Relaxed structures: Fr2LuAgBr6

A uniaxial stress strained Fr2LuAgBr6 along [110]. Positive strain is tensile. The atoms and the rest of the lattice relaxed, so that the only stress is the imposed one.

Fr2LuAgBr6 (Fm-3m), relaxed in r2SCAN+D3(BJ)-ATM:
{"group": "Fm-3m", "cell": {"a": 11.154}, "sites": [["Ag", "4a", 0, 0, 0], ["Br", "24e", 0, 0, 0.2551], ["Fr", "8c", 0.25, 0.25, 0.25], ["Lu", "4b", 0, 0, 0.5]]}

Fr2LuAgBr6 (Fm-3m), -1.5% uniaxial strain along [110], relaxed in r2SCAN:
{"group": "Immm", "cell": {"a": 7.815, "b": 7.977, "c": 11.269}, "sites": [["Ag", "2a", 0, 0, 0], ["Br", "4i", 0, 0, 0.2566], ["Br", "8n", 0.2465, 0.2437, 0.5], ["Fr", "4j", 0, 0.5, 0.2512], ["Lu", "2c", 0, 0, 0.5]]}

Fr2LuAgBr6 (Fm-3m), -1.5% uniaxial strain along [110], relaxed in PBEsol:
{"group": "Immm", "cell": {"a": 7.692, "b": 7.859, "c": 11.089}, "sites": [["Ag", "2a", 0, 0, 0], ["Br", "4i", 0, 0, 0.2547], ["Br", "8n", 0.2482, 0.2452, 0.5], ["Fr", "4j", 0, 0.5, 0.251], ["Lu", "2c", 0, 0, 0.5]]}

Fr2LuAgBr6 (Fm-3m), -1.5% uniaxial strain along [110], relaxed in r2SCAN+D3(BJ)-ATM:
{"group": "Immm", "cell": {"a": 7.769, "b": 7.932, "c": 11.201}, "sites": [["Ag", "2a", 0, 0, 0], ["Br", "4i", 0, 0, 0.256], ["Br", "8n", 0.247, 0.2442, 0.5], ["Fr", "4j", 0, 0.5, 0.2513], ["Lu", "2c", 0, 0, 0.5]]}

Fr2LuAgBr6 (Fm-3m), -0.75% uniaxial strain along [110], relaxed in r2SCAN:
{"group": "Immm", "cell": {"a": 7.875, "b": 7.956, "c": 11.242}, "sites": [["Ag", "2a", 0, 0, 0], ["Br", "4i", 0, 0, 0.2561], ["Br", "8n", 0.2454, 0.244, 0.5], ["Fr", "4j", 0, 0.5, 0.2504], ["Lu", "2c", 0, 0, 0.5]]}

Fr2LuAgBr6 (Fm-3m), -0.75% uniaxial strain along [110], relaxed in PBEsol:
{"group": "Immm", "cell": {"a": 7.751, "b": 7.833, "c": 11.067}, "sites": [["Ag", "2a", 0, 0, 0], ["Br", "4i", 0, 0, 0.2544], ["Br", "8n", 0.2471, 0.2457, 0.5], ["Fr", "4j", 0, 0.5, 0.2505], ["Lu", "2c", 0, 0, 0.5]]}

Fr2LuAgBr6 (Fm-3m), -0.75% uniaxial strain along [110], relaxed in r2SCAN+D3(BJ)-ATM:
{"group": "Immm", "cell": {"a": 7.828, "b": 7.909, "c": 11.178}, "sites": [["Ag", "2a", 0, 0, 0], ["Br", "4i", 0, 0, 0.2555], ["Br", "8n", 0.246, 0.2446, 0.5], ["Fr", "4j", 0, 0.5, 0.2506], ["Lu", "2c", 0, 0, 0.5]]}

Fr2LuAgBr6 (Fm-3m), +0.75% uniaxial strain along [110], relaxed in r2SCAN:
{"group": "Immm", "cell": {"a": 7.916, "b": 7.994, "c": 11.189}, "sites": [["Ag", "2a", 0, 0, 0], ["Br", "4i", 0, 0, 0.255], ["Br", "8n", 0.2446, 0.2432, 0.5], ["Fr", "4j", 0, 0.5, 0.2508], ["Lu", "2c", 0, 0, 0.5]]}

Fr2LuAgBr6 (Fm-3m), +0.75% uniaxial strain along [110], relaxed in PBEsol:
{"group": "Immm", "cell": {"a": 7.787, "b": 7.868, "c": 11.02}, "sites": [["Ag", "2a", 0, 0, 0], ["Br", "4i", 0, 0, 0.2535], ["Br", "8n", 0.2465, 0.245, 0.5], ["Fr", "4j", 0, 0.5, 0.2505], ["Lu", "2c", 0, 0, 0.5]]}

Fr2LuAgBr6 (Fm-3m), +0.75% uniaxial strain along [110], relaxed in r2SCAN+D3(BJ)-ATM:
{"group": "Immm", "cell": {"a": 7.868, "b": 7.946, "c": 11.128}, "sites": [["Ag", "2a", 0, 0, 0], ["Br", "4i", 0, 0, 0.2546], ["Br", "8n", 0.2452, 0.2438, 0.5], ["Fr", "4j", 0, 0.5, 0.2507], ["Lu", "2c", 0, 0, 0.5]]}

Fr2LuAgBr6 (Fm-3m), +1.5% uniaxial strain along [110], relaxed in r2SCAN:
{"group": "Immm", "cell": {"a": 7.894, "b": 8.053, "c": 11.169}, "sites": [["Ag", "2a", 0, 0, 0], ["Br", "4i", 0, 0, 0.2546], ["Br", "8n", 0.245, 0.2421, 0.5], ["Fr", "4j", 0, 0.5, 0.251], ["Lu", "2c", 0, 0, 0.5]]}

Fr2LuAgBr6 (Fm-3m), +1.5% uniaxial strain along [110], relaxed in PBEsol:
{"group": "Immm", "cell": {"a": 7.765, "b": 7.926, "c": 10.996}, "sites": [["Ag", "2a", 0, 0, 0], ["Br", "4i", 0, 0, 0.253], ["Br", "8n", 0.2469, 0.2438, 0.5], ["Fr", "4j", 0, 0.5, 0.251], ["Lu", "2c", 0, 0, 0.5]]}

Fr2LuAgBr6 (Fm-3m), +1.5% uniaxial strain along [110], relaxed in r2SCAN+D3(BJ)-ATM:
{"group": "Immm", "cell": {"a": 7.848, "b": 8.005, "c": 11.103}, "sites": [["Ag", "2a", 0, 0, 0], ["Br", "4i", 0, 0, 0.2541], ["Br", "8n", 0.2456, 0.2427, 0.5], ["Fr", "4j", 0, 0.5, 0.2512], ["Lu", "2c", 0, 0, 0.5]]}

Fr2LuAgBr6 (Fm-3m), +1.5% uniaxial strain along [110], other dimensions held, relaxed in r2SCAN:
{"group": "Immm", "cell": {"a": 7.934, "b": 8.053, "c": 11.221}, "sites": [["Ag", "2a", 0, 0, 0], ["Br", "4i", 0, 0, 0.2552], ["Br", "8n", 0.2443, 0.2422, 0.5], ["Fr", "4j", 0, 0.5, 0.2512], ["Lu", "2c", 0, 0, 0.5]]}

Fr2LuAgBr6 (Fm-3m), +1.5% uniaxial strain along [110], other dimensions held, relaxed in PBEsol:
{"group": "Immm", "cell": {"a": 7.809, "b": 7.926, "c": 11.044}, "sites": [["Ag", "2a", 0, 0, 0], ["Br", "4i", 0, 0, 0.2534], ["Br", "8n", 0.2462, 0.244, 0.5], ["Fr", "4j", 0, 0.5, 0.2507], ["Lu", "2c", 0, 0, 0.5]]}

Fr2LuAgBr6 (Fm-3m), +1.5% uniaxial strain along [110], other dimensions held, relaxed in r2SCAN+D3(BJ)-ATM:
{"group": "Immm", "cell": {"a": 7.887, "b": 8.005, "c": 11.154}, "sites": [["Ag", "2a", 0, 0, 0], ["Br", "4i", 0, 0, 0.2546], ["Br", "8n", 0.245, 0.2429, 0.5], ["Fr", "4j", 0, 0.5, 0.251], ["Lu", "2c", 0, 0, 0.5]]}
